Relaxed structures from a DFT study of an adlayer of atomic O on Si-terminated MnP-type RhSi(011) (axes b < a < c)

They can include metastable forms and reference structures, such as a clean host or a free molecule. Learned potentials proposed many of the starting structures, and made any amorphous part.

A slab (O24Rh48Si48), relaxed in rev-vdW-DF2 with the first 48 atoms held:
120
Lattice="13.2151 0 0 -5.5688 11.9845 0 0 0 22.5" pbc="T T F"
Si 12.645 1.027 6
Si 5.431 1.414 6
Si 7.949 4.023 6
Si 0.735 4.41 6
Si 3.253 7.019 6
Si 9.255 7.406 6
Si -1.443 10.016 6
Si 4.559 10.403 6
Rh 10.353 0.718 6.726
Rh 1.421 2.201 6.726
Rh 5.657 3.714 6.726
Rh 9.94 5.197 6.726
Rh 0.961 6.71 6.726
Rh 5.244 8.194 6.726
Rh -3.735 9.707 6.726
Rh 0.548 11.19 6.726
Rh 3.475 0.243 6.992
Rh 7.711 1.756 6.992
Rh -1.221 3.239 6.992
Rh 3.015 4.752 6.992
Rh 7.298 6.235 6.992
Rh -1.681 7.748 6.992
Rh 2.602 9.231 6.992
Rh 6.838 10.744 6.992
Si 3.701 2.543 7.718
Si 9.702 2.93 7.718
Si -0.995 5.539 7.718
Si 5.006 5.926 7.718
Si 7.524 8.535 7.718
Si 0.31 8.922 7.718
Si 2.828 11.531 7.718
Si -4.386 11.918 7.718
Si 0.161 2.173 8.795
Si 6.162 2.559 8.795
Si 8.68 5.169 8.795
Si 1.466 5.556 8.795
Si 3.984 8.165 8.795
Si -3.23 8.552 8.795
Si -0.712 11.161 8.795
Si 5.289 11.548 8.795
Rh 6.848 0.35 9.521
Rh 11.084 1.863 9.521
Rh 2.152 3.346 9.521
Rh 6.388 4.859 9.521
Rh -2.544 6.343 9.521
Rh 1.692 7.856 9.521
Rh 5.975 9.339 9.521
Rh -3.004 10.852 9.521
Rh -0.458 4.413 9.716
Rh 3.753 5.952 9.715
Rh 8.034 7.365 9.677
Rh -0.944 8.934 9.702
Rh 3.35 10.393 9.716
Rh 7.568 11.954 9.723
Rh 4.241 1.417 9.765
Rh 8.434 2.912 9.757
Si 8.251 9.712 10.34
Si 4.448 3.721 10.447
Si 10.4 4.095 10.432
Si 9.142 0.676 10.461
Si 1.902 1.101 10.464
Si -0.229 6.683 10.489
Si 5.723 7.059 10.527
Si 0.937 10.151 10.562
Si 11.454 0.605 11.601
Si 6.807 3.545 11.554
Si 1.04 3.292 11.73
Si 2.091 6.741 11.701
Si 4.759 9.225 11.669
Si 9.562 6.198 11.804
Si -2.532 9.818 11.839
Si 5.548 0.341 11.904
Rh -1.384 3.247 12.003
Rh -1.753 7.596 11.973
Rh 6.847 10.476 12.003
Rh 3.159 0.109 12.099
Rh 7.681 1.367 12.101
Rh 2.991 4.521 12.071
Rh 7.219 6.213 12.088
Rh 2.413 9.266 12.075
Rh 8.735 8.389 12.165
Rh 4.914 2.577 12.427
Rh 0.565 0.914 12.46
Rh 9.182 3.645 12.469
Rh 0.238 5.355 12.473
Rh 4.315 6.933 12.457
Rh 4.033 11.404 12.458
Rh -0.379 10.065 12.634
O 7.318 4.376 12.91
O 1.4 7.78 12.885
O 11.804 1.517 12.97
O 9.769 5.523 13.343
O 5.361 8.79 13.294
O 1.047 2.677 13.447
O -3.467 9.814 13.392
O -1.172 4.384 13.658
O 0.05 11.781 13.744
O 3.426 1.433 13.763
Si 6.918 8.37 13.793
O 2.492 10.451 13.763
Si 2.627 2.826 13.905
Si -4.896 10.588 13.904
O 5.266 3.758 14.049
O -1.57 7.074 14.03
Si 1.674 11.861 13.966
O 7.1 6.807 14.073
Si 0.091 7.542 14.114
O 10.087 0.357 14.154
Si 4.032 4.786 14.303
O 0.869 0.093 14.405
Si 8.999 1.545 14.354
O 0.745 6.096 14.436
O 9.365 3.08 14.481
Si -2.151 5.504 14.458
O 4.161 6.361 14.471
O -0.033 9.097 14.474
O 7.507 9.487 14.862
O 2.9 3.859 15.147
O 7.737 0.834 15.209
O -2.393 5.354 15.976

A slab (O24Rh48Si48), relaxed in rev-vdW-DF2 with the first 48 atoms held:
120
Lattice="13.2151 0 0 -5.5688 11.9845 0 0 0 22.5" pbc="T T F"
Si 12.645 1.027 6
Si 5.431 1.414 6
Si 7.949 4.023 6
Si 0.735 4.41 6
Si 3.253 7.019 6
Si 9.255 7.406 6
Si -1.443 10.016 6
Si 4.559 10.403 6
Rh 10.353 0.718 6.726
Rh 1.421 2.201 6.726
Rh 5.657 3.714 6.726
Rh 9.94 5.197 6.726
Rh 0.961 6.71 6.726
Rh 5.244 8.194 6.726
Rh -3.735 9.707 6.726
Rh 0.548 11.19 6.726
Rh 3.475 0.243 6.992
Rh 7.711 1.756 6.992
Rh -1.221 3.239 6.992
Rh 3.015 4.752 6.992
Rh 7.298 6.235 6.992
Rh -1.681 7.748 6.992
Rh 2.602 9.231 6.992
Rh 6.838 10.744 6.992
Si 3.701 2.543 7.718
Si 9.702 2.93 7.718
Si -0.995 5.539 7.718
Si 5.006 5.926 7.718
Si 7.524 8.535 7.718
Si 0.31 8.922 7.718
Si 2.828 11.531 7.718
Si -4.386 11.918 7.718
Si 0.161 2.173 8.795
Si 6.162 2.559 8.795
Si 8.68 5.169 8.795
Si 1.466 5.556 8.795
Si 3.984 8.165 8.795
Si -3.23 8.552 8.795
Si -0.712 11.161 8.795
Si 5.289 11.548 8.795
Rh 6.848 0.35 9.521
Rh 11.084 1.863 9.521
Rh 2.152 3.346 9.521
Rh 6.388 4.859 9.521
Rh -2.544 6.343 9.521
Rh 1.692 7.856 9.521
Rh 5.975 9.339 9.521
Rh -3.004 10.852 9.521
Rh 4.209 1.382 9.679
Rh 8.433 2.932 9.699
Rh -0.469 4.417 9.716
Rh 3.741 5.949 9.716
Rh 3.366 10.406 9.712
Rh 7.569 11.931 9.745
Rh 8.057 7.389 9.753
Rh -0.955 8.912 9.768
Si 4.47 3.687 10.384
Si 8.275 9.685 10.437
Si 1.038 10.089 10.436
Si 9.149 0.72 10.453
Si 1.87 1.121 10.498
Si 10.358 4.104 10.499
Si -0.256 6.684 10.508
Si 5.714 7.091 10.468
Si 11.514 0.613 11.588
Si 2.058 6.584 11.624
Si -2.579 9.58 11.584
Si 5.709 0.213 11.769
Si 1.013 3.272 11.814
Si 9.425 6.241 11.818
Si 4.85 9.355 11.751
Si 6.734 3.748 11.857
Rh 3.311 0.186 12.03
Rh -1.355 3.286 12.041
Rh 3.061 4.462 12.02
Rh 2.457 9.162 12
Rh 7.676 1.473 12.073
Rh 6.975 6.034 12.067
Rh -1.739 7.451 12.108
Rh 6.905 10.455 12.116
Rh 4.894 2.365 12.287
Rh 8.778 8.463 12.377
Rh 4.059 11.49 12.417
Rh 0.645 0.853 12.54
Rh 8.946 3.883 12.47
Rh 0.193 5.431 12.478
Rh 4.37 6.946 12.467
Rh -0.204 9.829 12.459
O 11.915 1.522 12.951
O 2.392 7.47 13.03
O -2.134 10.403 12.985
O 9.59 5.603 13.422
O 4.93 8.707 13.447
O 1.279 2.692 13.509
O 5.88 3.819 13.494
O 0.25 11.602 13.483
O -1.266 4.44 13.703
O 7.265 7.298 13.73
O 3.535 1.171 13.838
Si 2.914 2.673 13.822
O 2.642 10.309 13.769
Si 6.526 8.724 13.884
Si 1.839 11.713 13.884
Si 4.466 4.646 13.973
O 10.094 0.507 14.108
O -4.007 9.388 14.129
Si -0.264 7.491 14.25
Si 8.915 1.613 14.253
O 0.691 6.217 14.334
O -1.851 7.042 14.33
Si 8.096 10.549 14.343
O 9.173 3.172 14.419
O 4.695 6.152 14.404
O 0.081 9.017 14.408
O 0.749 0.104 14.541
Si -2.357 5.399 14.56
O 3.592 3.631 14.984
O 7.708 0.789 15.104
O 6.836 9.744 15.136
O 10.605 5.087 16.05
